Relaxed point defects in Li2SiTeS2 (Cmc21)

Each is one defect in a periodic cell, named by the atoms that it adds and removes. Nearby atoms may have rearranged, and its site needn't be the most stable one. Unless it was free, the lattice is the bulk crystal's, which may come from another functional.

Li in place of one Si atom (Li17S16Si7Te8, charge -2, atomic moments summing to 0.6 μB), loosely relaxed in r2SCAN:
48
Lattice="0 7.0545 -6.6239 0 7.0545 6.6239 11.6717 0 0" pbc="T T T"
Te 0 6.038 -4.338
Te 5.833 9.469 -4.235
S 9.375 9.487 -4.159
S 2.289 9.48 -4.127
S 4.038 5.748 -3.987
S 7.629 5.756 -3.987
Li 11.66 8.746 -3.789
Si 5.836 4.829 -3.47
Li 1.983 4.524 -3.184
Li 9.687 4.524 -3.199
Li 3.484 7.917 -2.976
Li 8.205 7.92 -2.98
Te 0.02 8.157 -0.987
Te 11.661 1.054 -0.939
Te 5.839 4.623 -0.888
Te 5.837 11.676 -0.899
S 1.779 4.802 -0.761
S 9.898 4.819 -0.778
S 4.049 1.226 -0.722
S 7.608 1.221 -0.727
S 1.795 11.781 -0.748
S 9.867 11.782 -0.75
S 4.048 8.282 -0.633
S 7.637 8.28 -0.635
Si 5.831 2.165 -0.203
Si 0.005 5.816 -0.229
Si 5.843 9.222 -0.158
Si 11.667 12.685 -0.136
Li 2.197 2.589 0.204
Li 9.455 2.604 0.176
Li 3.609 6.023 0.238
Li 8.068 6.023 0.24
Li 2.048 9.535 0.2
Li 9.647 9.529 0.184
Li 3.561 13.114 0.256
Li 8.107 13.116 0.257
Te 0.001 5.855 2.376
Te 5.841 9.451 2.419
S 4.072 5.863 2.632
S 7.601 5.862 2.631
S 1.789 9.274 2.614
S 9.882 9.271 2.602
Si 5.837 4.889 3.145
Si -0.001 8.302 3.127
Li 2.242 4.492 3.49
Li 9.433 4.487 3.483
Li 3.655 8.068 3.533
Li 8.02 8.067 3.531

Si in place of one S atom (Li16S15Si9Te8, charge -2), loosely relaxed in r2SCAN:
48
Lattice="0 7.0545 -6.6239 0 7.0545 6.6239 11.6717 0 0" pbc="T T T"
Te 11.643 6.058 -4.223
Te 5.804 9.517 -4.226
S 7.646 5.779 -3.987
S 4.083 5.942 -3.93
S 9.517 9.22 -3.912
Si 5.831 4.906 -3.458
Si 11.489 8.563 -3.546
Li 2.107 4.546 -3.284
Li 9.597 4.552 -3.056
Li 3.521 8.306 -3.085
Li 7.806 7.948 -2.975
S 1.893 4.748 -0.915
Te 5.877 4.654 -0.878
Te 11.66 8.016 -0.854
Te 5.841 11.699 -0.904
S 7.623 1.244 -0.677
S 4.064 1.255 -0.723
S 9.932 4.657 -0.657
S 4 8.334 -0.682
S 9.932 11.785 -0.675
S 7.576 8.285 -0.599
S 1.859 11.897 -0.491
Si 5.843 2.198 -0.176
Li 2.066 2.518 -0.085
Si 0.109 5.538 -0.109
Si 5.79 9.249 -0.131
Si 0.005 12.838 -0.132
Li 3.612 6.03 0.2
Li 2.039 9.575 0.245
Li 8.094 13.101 0.236
Li 9.59 2.456 0.303
Li 8.159 6.025 0.265
Li 9.564 9.557 0.259
Li 3.679 13.212 0.328
Te 0.434 5.131 2.442
Te 5.696 9.521 2.437
Si 1.583 2.767 2.456
S 4.237 5.925 2.605
S 1.662 9.368 2.582
S 9.698 9.467 2.622
S 7.801 5.805 2.679
Si 11.475 8.213 2.797
Si 5.977 4.906 3.13
Li 9.651 4.418 3.548
Li 3.459 8.118 3.511
Li 7.975 8.129 3.518
Li 2.716 4.569 3.936
Te 11.6 8.092 5.572

Si in place of one Te atom (Li16S16Si9Te7, charge -2), loosely relaxed in r2SCAN:
48
Lattice="0 7.0545 -6.6239 0 7.0545 6.6239 11.6717 0 0" pbc="T T T"
Te 0.004 5.967 -4.271
Te 5.832 9.439 -4.179
S 4.041 5.811 -3.966
S 7.63 5.815 -3.961
S 1.752 9.339 -4.015
S 9.912 9.325 -4.01
Si 5.836 4.877 -3.448
Si 0.002 8.383 -3.214
Li 2.103 4.51 -3.091
Li 9.572 4.507 -3.101
Li 3.503 8.057 -3.002
Li 8.149 8.057 -3.006
Te 0.004 1.096 -0.939
Te 5.828 4.679 -0.872
Si 0.034 8.126 -0.936
Te 5.842 11.722 -0.897
S 4.047 1.268 -0.667
S 7.632 1.276 -0.661
S 1.753 4.713 -0.726
S 9.908 4.731 -0.735
S 1.803 11.83 -0.709
S 9.871 11.833 -0.712
S 4.028 8.347 -0.641
S 7.663 8.34 -0.636
Si 0 5.917 -0.392
Si 5.847 9.258 -0.154
Si 0.001 12.762 -0.176
Si 5.837 2.217 -0.14
Li 1.947 9.493 0.141
Li 9.761 9.481 0.125
Li 3.498 6.091 0.2
Li 8.15 6.078 0.203
Li 2.102 2.548 0.251
Li 9.583 2.56 0.25
Li 3.632 13.117 0.252
Li 8.048 13.122 0.255
Te 0.005 5.949 2.295
Te 5.843 9.482 2.443
S 4.042 5.79 2.628
S 7.635 5.791 2.631
S 1.797 9.322 2.606
S 9.881 9.317 2.595
Si 5.838 4.852 3.144
Si 0.004 8.342 3.089
Li 2.093 4.49 3.508
Li 9.583 4.486 3.501
Li 3.641 8.045 3.543
Li 8.041 8.046 3.549

Si in place of one Te atom (Li16S16Si9Te7, charge -1, atomic moments summing to 0.4 μB), loosely relaxed in r2SCAN:
48
Lattice="0 7.0545 -6.6239 0 7.0545 6.6239 11.6717 0 0" pbc="T T T"
Te 0.003 5.918 -4.267
Te 5.837 9.444 -4.198
S 4.044 5.797 -3.981
S 7.629 5.8 -3.978
S 1.778 9.293 -3.975
S 9.894 9.289 -3.975
Si 5.837 4.858 -3.466
Si 0.002 8.336 -3.305
Li 2.134 4.501 -3.094
Li 9.542 4.5 -3.1
Li 3.627 8.046 -3.048
Li 8.045 8.046 -3.045
Si 0.014 8.11 -0.968
Te 0.002 1.122 -0.927
Te 5.835 4.663 -0.896
Te 5.84 11.713 -0.898
S 4.045 1.273 -0.666
S 7.632 1.275 -0.663
S 1.786 4.78 -0.716
S 9.885 4.787 -0.72
S 4.034 8.338 -0.653
S 1.801 11.851 -0.725
S 9.877 11.852 -0.728
S 7.644 8.335 -0.649
Si 0.001 5.868 -0.335
Si 5.838 2.216 -0.152
Si 0.003 12.784 -0.191
Si 5.84 9.266 -0.147
Li 3.613 6.071 0.224
Li 8.055 6.069 0.225
Li 1.98 9.582 0.185
Li 9.703 9.581 0.179
Li 3.643 13.127 0.243
Li 8.039 13.128 0.247
Li 2.134 2.57 0.264
Li 9.546 2.575 0.263
Te 0.003 5.945 2.309
Te 5.84 9.462 2.43
S 4.042 5.786 2.636
S 7.633 5.789 2.637
S 1.798 9.313 2.607
S 9.881 9.311 2.601
Si 5.838 4.848 3.148
Si 0.003 8.35 3.106
Li 2.115 4.484 3.505
Li 9.562 4.484 3.501
Li 3.646 8.034 3.553
Li 8.036 8.035 3.556

Si in place of one Li atom (Li15S16Si9Te8, charge +3), loosely relaxed in r2SCAN:
48
Lattice="0 7.0545 -6.6239 0 7.0545 6.6239 11.6717 0 0" pbc="T T T"
S 1.782 9.244 -4.288
Te 0.079 5.761 -4.233
Te 5.834 9.508 -4.177
S 4.056 5.793 -4.035
S 7.655 5.789 -3.986
S 9.877 9.217 -4.018
Si 11.601 8.182 -3.592
Si 5.856 4.851 -3.524
Li 2.344 4.438 -3.065
Li 9.46 4.457 -3.11
Li 3.802 7.971 -3.081
Li 7.977 7.975 -3.04
Te 0.287 7.982 -1.034
Te 11.591 1.129 -0.886
Te 5.813 4.747 -0.923
Te 5.872 11.732 -0.893
S 1.817 11.814 -0.785
S 7.246 1.19 -0.75
S 9.86 4.697 -0.692
S 7.687 8.349 -0.687
S 4.092 8.359 -0.73
S 9.877 11.948 -0.732
S 3.693 1.451 -0.586
S 1.822 4.442 -0.527
Si 5.891 9.287 -0.182
Si 0.047 12.672 -0.152
Si 5.705 2.397 -0.075
Si 11.606 5.606 -0.112
Si 1.891 2.381 0.167
Li 9.559 9.644 0.171
Li 3.666 13.041 0.221
Li 9.131 2.53 0.28
Li 8.026 6.134 0.252
Li 3.786 6.184 0.291
Li 2.36 9.681 0.271
Li 7.954 13.149 0.281
Te 0.043 5.9 2.415
Te 5.84 9.466 2.398
S 4.088 5.84 2.641
S 7.686 5.775 2.617
S 1.827 9.326 2.618
S 9.879 9.269 2.61
Si 0.028 8.399 3.017
Si 5.881 4.907 3.18
Li 9.489 4.447 3.53
Li 2.284 4.53 3.469
Li 3.68 8.042 3.478
Li 7.933 8.007 3.497

Si in place of one Li atom (Li15S16Si9Te8, charge +2, atomic moments summing to 0.6 μB), loosely relaxed in r2SCAN:
48
Lattice="0 7.0545 -6.6239 0 7.0545 6.6239 11.6717 0 0" pbc="T T T"
Te 0.05 5.827 -4.195
S 1.733 9.265 -4.22
Te 5.791 9.444 -4.228
S 4.045 5.774 -4.018
S 7.63 5.771 -3.984
S 9.82 9.261 -4.022
Si 5.838 4.822 -3.509
Si 11.565 8.265 -3.542
Li 9.47 4.48 -3.083
Li 3.699 7.984 -3.1
Li 7.944 7.985 -3.06
Li 2.275 4.473 -3.044
Te 0.134 8.141 -0.975
Te 0.042 1.193 -0.854
Te 5.755 4.645 -0.922
Te 5.886 11.699 -0.923
S 3.926 1.197 -0.691
S 7.477 1.216 -0.739
S 9.802 4.782 -0.68
S 4.074 8.314 -0.732
S 7.676 8.331 -0.689
S 1.825 11.824 -0.743
S 9.911 11.969 -0.708
S 1.714 4.607 -0.573
Si 5.871 9.254 -0.199
Si 5.775 2.247 -0.144
Si 11.558 5.716 -0.13
Si 0.072 12.74 -0.121
Si 2.136 2.455 0.191
Li 3.673 6.104 0.244
Li 7.932 6.101 0.219
Li 2.295 9.631 0.248
Li 9.54 9.656 0.213
Li 3.709 12.981 0.237
Li 9.306 2.575 0.25
Li 7.985 13.146 0.277
Te 0.018 5.935 2.432
Te 5.854 9.442 2.374
S 7.65 5.747 2.591
S 4.063 5.786 2.602
S 1.85 9.335 2.63
S 9.906 9.294 2.656
Si 5.853 4.845 3.132
Si 0.055 8.408 3.08
Li 3.703 8.003 3.443
Li 2.233 4.515 3.481
Li 9.485 4.474 3.549
Li 7.979 7.982 3.49

One interstitial Li atom (Li33S32Si16Te16, charge +1), relaxed in r2SCAN:
97
Lattice="11.6717 -7.0545 0 -11.6717 -7.0545 0 0 -7.0545 -13.2479" pbc="T T T"
Li -2.152 -18.801 -13.134
Li -8.003 -15.071 -13.051
Li -3.757 -14.984 -13.065
Li 2.199 -18.588 -13.006
Li 3.66 -15.07 -13.015
Li 7.983 -15.112 -13.032
Li -2.173 -11.519 -12.994
Li 2.162 -11.539 -12.975
Li -2.052 -16.626 -11.342
Te 0.154 -15.193 -10.788
Te -5.856 -11.735 -10.828
Te 5.801 -11.722 -10.838
Te -0.036 -8.146 -10.829
S -4.039 -8.408 -10.654
S 4.036 -8.304 -10.656
S -4.018 -15.463 -10.584
S 4.043 -15.392 -10.629
S -1.809 -11.871 -10.613
S 9.773 -11.871 -10.635
S -9.946 -11.818 -10.629
S 1.786 -11.807 -10.581
Si -0.002 -12.748 -10.06
Si -5.849 -9.293 -10.099
Si 5.788 -9.283 -10.125
Si -0.048 -5.709 -10.081
Li 7.934 -13.27 -9.765
Li -3.664 -13.171 -9.685
Li 3.631 -13.158 -9.696
Li -8.058 -13.115 -9.711
Li -2.171 -9.639 -9.677
Li 2.146 -9.558 -9.69
Li 2.234 -16.696 -9.636
Li 8.509 -10.434 -8.888
Te -0.017 -12.972 -7.49
Te -5.823 -9.432 -7.524
Te 5.81 -9.395 -7.533
Te -0.016 -5.896 -7.5
S 7.689 -12.653 -7.396
S 1.79 -16.348 -7.281
S -7.637 -12.799 -7.327
S -4.046 -12.817 -7.307
S 4.069 -12.816 -7.322
S -1.816 -9.278 -7.295
S 1.778 -9.279 -7.299
S -1.808 -16.358 -7.232
Si -0.004 -15.42 -6.758
Si -5.838 -11.88 -6.788
Si 5.83 -11.839 -6.799
Si -0.02 -8.356 -6.772
Li 3.671 -15.062 -6.385
Li -9.496 -11.531 -6.368
Li -2.193 -11.516 -6.351
Li 2.171 -11.536 -6.398
Li 3.624 -7.962 -6.377
Li -3.655 -7.908 -6.419
Li -3.648 -15.032 -6.347
Li 9.566 -11.512 -6.242
Te 0.007 -15.209 -4.188
Te -5.841 -11.683 -4.211
Te 5.84 -11.684 -4.229
Te -0.018 -8.163 -4.188
S -1.788 -11.808 -3.955
S 1.798 -11.829 -4.009
S -7.625 -8.309 -4.001
S -4.028 -8.298 -4.009
S 4.048 -8.308 -4.01
S 7.637 -8.316 -3.986
S 1.794 -4.785 -3.982
S -1.789 -4.785 -3.915
Si 0.009 -12.761 -3.476
Si -5.826 -9.234 -3.497
Si 5.838 -9.24 -3.477
Si 0.015 -5.726 -3.442
Li -3.668 -13.121 -3.103
Li 3.663 -13.12 -3.097
Li -9.492 -9.596 -3.061
Li 2.175 -9.589 -3.098
Li 9.51 -9.581 -3.057
Li -3.683 -6.064 -3.071
Li 3.665 -6.073 -3.079
Li -2.191 -9.581 -2.98
Te 0.073 -12.989 -0.897
Te -5.832 -9.461 -0.918
Te 5.819 -9.442 -0.906
Te -0.005 -5.915 -0.867
S 1.799 -9.308 -0.704
S -7.633 -5.777 -0.708
S 4.013 -5.765 -0.685
S 7.582 -5.827 -0.714
S -4.046 -5.722 -0.693
S 1.793 -2.26 -0.664
S -1.791 -2.239 -0.679
S -1.792 -9.311 -0.515
Si -5.858 -4.824 -0.163
Si 5.816 -4.849 -0.182
Si 0.005 -1.317 -0.157
Si 0.059 -8.336 -0.112

One Li vacancy (Li31S32Si16Te16, charge -1), relaxed in r2SCAN:
95
Lattice="11.6717 -7.0545 0 -11.6717 -7.0545 0 0 -7.0545 -13.2479" pbc="T T T"
Li -2.017 -18.627 -13.045
Li 3.633 -15.178 -13.033
Li -3.672 -15.071 -13.024
Li 8.016 -15.075 -13.021
Li -8.04 -15.033 -13.015
Li 2.203 -11.58 -13.02
Li -2.124 -11.5 -13.015
Te 0.005 -15.223 -10.857
Te -5.821 -11.719 -10.854
Te 5.842 -11.702 -10.833
Te -0.007 -8.167 -10.843
S -9.896 -11.864 -10.698
S -4.04 -15.376 -10.625
S 4.052 -15.389 -10.625
S 1.805 -11.855 -10.622
S 9.878 -11.86 -10.621
S -1.78 -11.842 -10.622
S -4.038 -8.331 -10.627
S 4.044 -8.326 -10.622
Si 0.008 -12.795 -10.106
Si -5.83 -9.281 -10.118
Si 5.838 -9.256 -10.105
Si 0.029 -5.712 -10.113
Li 2.157 -16.715 -9.77
Li -8.04 -13.1 -9.752
Li -2.151 -16.667 -9.725
Li -3.662 -13.122 -9.713
Li 3.674 -13.149 -9.715
Li 8.018 -13.137 -9.714
Li -2.154 -9.598 -9.702
Li 2.15 -9.595 -9.719
Te 0.007 -12.998 -7.523
Te -5.827 -9.473 -7.531
Te 5.841 -9.466 -7.522
Te -0.003 -5.942 -7.516
S -1.785 -16.368 -7.322
S 1.799 -16.373 -7.344
S -7.618 -12.846 -7.328
S -4.029 -12.84 -7.311
S 4.055 -12.843 -7.321
S 7.64 -12.844 -7.318
S -1.785 -9.322 -7.299
S 1.795 -9.307 -7.318
Si 0.013 -15.441 -6.79
Si -5.829 -11.913 -6.792
Si 5.848 -11.911 -6.786
Si 0.004 -8.373 -6.773
Li -3.656 -15.088 -6.398
Li 3.669 -15.095 -6.408
Li -9.503 -11.564 -6.408
Li -2.152 -11.565 -6.362
Li 2.173 -11.555 -6.413
Li 9.518 -11.561 -6.399
Li -3.66 -8.036 -6.392
Li 3.667 -8.031 -6.386
Te 0.017 -15.24 -4.211
Te -5.826 -11.718 -4.207
Te 5.852 -11.716 -4.21
Te 0.026 -8.185 -4.197
S -1.772 -11.875 -3.972
S 1.803 -11.861 -4.044
S -7.622 -8.339 -4.017
S -4.034 -8.341 -3.999
S 4.046 -8.349 -3.997
S 7.634 -8.33 -4.014
S -1.779 -4.807 -4.012
S 1.814 -4.805 -4.008
Si -5.833 -9.269 -3.476
Si 5.847 -9.27 -3.468
Si 0.017 -5.734 -3.474
Si 0.032 -12.798 -3.434
Li -3.642 -13.152 -3.062
Li 3.665 -13.135 -3.067
Li -9.492 -9.615 -3.064
Li -2.153 -9.625 -3.065
Li 9.514 -9.611 -3.089
Li -3.64 -6.096 -3.063
Li 3.671 -6.105 -3.066
Li 2.184 -9.658 -3.025
Te 0.25 -12.943 -0.874
Te -5.857 -9.466 -0.898
Te 5.862 -9.484 -0.901
Te 0.01 -5.912 -0.902
S 1.753 -9.362 -0.68
S -1.81 -9.284 -0.687
S -7.557 -5.817 -0.725
S -3.951 -5.763 -0.677
S 4.09 -5.828 -0.678
S 7.682 -5.764 -0.675
S 1.798 -2.284 -0.676
S -1.778 -2.207 -0.714
Si 0.018 -8.38 -0.202
Si -5.801 -4.899 -0.202
Si 5.87 -4.857 -0.166
Si 0.024 -1.277 -0.183
